Relaxed point defects in KTaO3 (Pm-3m)

Each is one defect in a periodic cell, named by the atoms that it adds and removes. Nearby atoms may have rearranged, and its site needn't be the most stable one. Unless it was free, the lattice is the bulk crystal's, which may come from another functional.

One Ta vacancy (K16O48Ta15, net moment 1 μB), relaxed in r2SCAN:
79
Lattice="-7.9806 -7.9806 0 0 7.9806 7.9806 -7.9806 0 -7.9806" pbc="T T T"
K -12.015 -4.063 -7.878
O -13.913 -6.14 -7.734
O -14.445 -6.583 -6.583
O -13.913 -7.734 -6.14
Ta -9.939 -2.001 -5.994
O -11.886 -1.914 -5.966
O -9.824 0.087 -5.961
K -12.015 -7.877 -4.064
K -12.052 -4.091 -4.091
K -15.839 -4.03 -4.03
K -7.965 -3.966 -3.966
O -9.913 -1.964 -3.974
O -5.93 -1.919 -4
K -11.924 -0.032 -3.963
K -7.886 0.038 -4.005
O -9.835 2.021 -4.009
O -13.908 -1.936 -3.948
O -6.005 1.995 -3.844
Ta -5.946 1.999 -2.065
Ta -9.939 -5.994 -2.001
O -9.913 -3.974 -1.964
O -15.914 -1.985 -1.986
Ta -13.94 -2.005 -2.005
O -11.913 -1.977 -1.977
Ta -9.952 -2.013 -2.013
O -7.925 -1.986 -1.986
Ta -5.96 -1.965 -1.966
O -13.914 0.036 -1.957
O -9.925 0.02 -1.988
Ta -9.904 1.985 -1.958
O -9.938 4.004 -1.987
O -11.886 -5.966 -1.914
O -5.93 -4 -1.919
O -13.908 -3.948 -1.937
O -5.93 -0.001 -1.934
O -11.935 2.009 -1.944
O -7.95 2.015 -1.918
K -11.924 -3.963 -0.032
K -7.886 -4.005 0.038
O -13.914 -1.957 0.036
O -9.925 -1.988 0.02
O -5.93 -1.934 -0.001
K -11.906 0.014 0.014
K -7.952 -0.009 -0.01
K -3.961 -0.015 -0.015
O -9.897 2.016 0.004
K -7.961 4 -0.015
O -9.928 6.01 0.016
O -9.824 -5.961 0.087
O -5.929 2.044 0.068
Ta -6.068 1.918 1.918
O -9.835 -4.009 2.021
O -6.005 -3.843 1.995
Ta -5.946 -2.064 1.999
Ta -9.904 -1.958 1.985
O -11.935 -1.944 2.009
O -7.95 -1.918 2.015
O -9.897 0.004 2.016
O -5.929 0.069 2.043
O -11.795 2.024 2.024
Ta -10.022 2 2
O -3.978 2.049 2.049
Ta -2.172 2.016 2.016
O -5.92 4.018 2.042
O -9.875 4.052 2.017
Ta -5.942 5.85 1.991
O -7.895 6.058 2.006
O -7.91 2.052 2.052
O -9.938 -1.987 4.004
K -7.961 -0.014 4
O -5.92 2.042 4.018
K -3.938 4.038 4.038
O -9.875 2.017 4.052
Ta -5.942 1.991 5.85
O -9.928 0.017 6.01
O -3.943 5.992 5.992
Ta -1.985 5.965 5.965
O -7.895 2.006 6.057
K -0.033 7.896 7.896
